Relaxed structures: Fm-3m PbS(100) on P63/mmc BN(0001)

3 cells of PbS(100) on 10 of BN(0001), with [011] along [1-100]; the film is strained by +3.1% and −0.8% in the plane and −0.1% along its normal. The learned potential PET-MAD placed the film on the substrate, for up to three pairs of terminations. DFT then relaxed up to 6 Å on each side of the interface, with the rest of the substrate held and the rest of the film rigid, and the same atoms of each slab alone.

The strained slab of Fm-3m PbS(100) alone (24 Pb and 24 S atoms), relaxed in r2SCAN+rVV10:
48
Lattice="0 4.3341 0 -12.5114 0 0 0 0 34.56" pbc="T T F"
Pb -8.408 0.263 6.921
Pb -4.238 0.262 6.922
Pb -0.068 0.263 6.921
S -6.323 2.649 6.962
S -10.495 2.652 6.96
S -2.154 2.651 6.96
S -8.409 0.404 9.688
S -4.238 0.403 9.688
S -0.067 0.403 9.69
Pb -2.153 2.549 9.729
Pb -10.495 2.551 9.73
Pb -6.324 2.553 9.73
Pb -8.411 0.376 12.829
Pb -4.241 0.376 12.829
Pb -0.07 0.376 12.829
S -10.497 2.544 12.829
S -6.326 2.544 12.829
S -2.156 2.544 12.829
S -8.411 0.376 15.797
S -4.241 0.376 15.797
S -0.07 0.376 15.797
Pb -10.497 2.544 15.797
Pb -6.326 2.544 15.797
Pb -2.156 2.544 15.797
Pb -8.411 0.376 18.765
Pb -4.241 0.376 18.765
Pb -0.07 0.376 18.765
S -10.497 2.544 18.765
S -6.326 2.544 18.765
S -2.156 2.544 18.765
S -8.411 0.376 21.732
S -4.241 0.376 21.732
S -0.07 0.376 21.732
Pb -10.497 2.544 21.732
Pb -6.326 2.544 21.732
Pb -2.156 2.544 21.732
Pb -8.406 0.377 24.84
Pb -4.236 0.377 24.84
Pb -0.066 0.377 24.84
S -10.49 2.541 24.876
S -6.319 2.541 24.876
S -2.149 2.541 24.876
S -8.414 0.37 27.603
S -4.243 0.37 27.603
S -0.072 0.37 27.603
Pb -10.497 2.545 27.639
Pb -6.326 2.545 27.639
Pb -2.156 2.545 27.639
